Relaxed structures from a DFT study of gaseous Al(MeCp); name: (methylcyclopentadienyl)aluminium

They can include metastable forms and fragments. An ion may have rearranged or come apart. Learned potentials proposed many of the starting structures.

The neutral form of Al(MeCp) (1 Al, 6 C and 7 H atoms, singlet), relaxed in ωB97X-D3(BJ):
14
pbc="F F F"
Al 1.639 0.077 -1.109
C 0.555 0.604 0.87
C -0.187 -0.437 0.249
C -0.435 -1.812 0.806
C -0.675 0.075 -0.984
C -0.249 1.424 -1.115
C 0.512 1.752 0.033
H 1.074 0.526 1.826
H -0.561 -2.552 0.001
H 0.399 -2.14 1.445
H -1.351 -1.822 1.418
H -1.272 -0.482 -1.708
H -0.45 2.081 -1.962
H 1.002 2.706 0.229

The cation of Al(MeCp) (1 Al, 6 C and 7 H atoms, charge +1, doublet), relaxed in ωB97X-D3(BJ):
14
pbc="F F F"
Al 1.473 0.158 -1.031
C 0.596 0.588 0.859
C -0.157 -0.463 0.237
C -0.425 -1.827 0.805
C -0.651 0.057 -1.006
C -0.237 1.425 -1.129
C 0.535 1.754 0.024
H 1.111 0.516 1.818
H -0.578 -2.573 0.013
H 0.392 -2.161 1.459
H -1.344 -1.786 1.41
H -1.26 -0.494 -1.726
H -0.462 2.091 -1.964
H 1.006 2.716 0.231
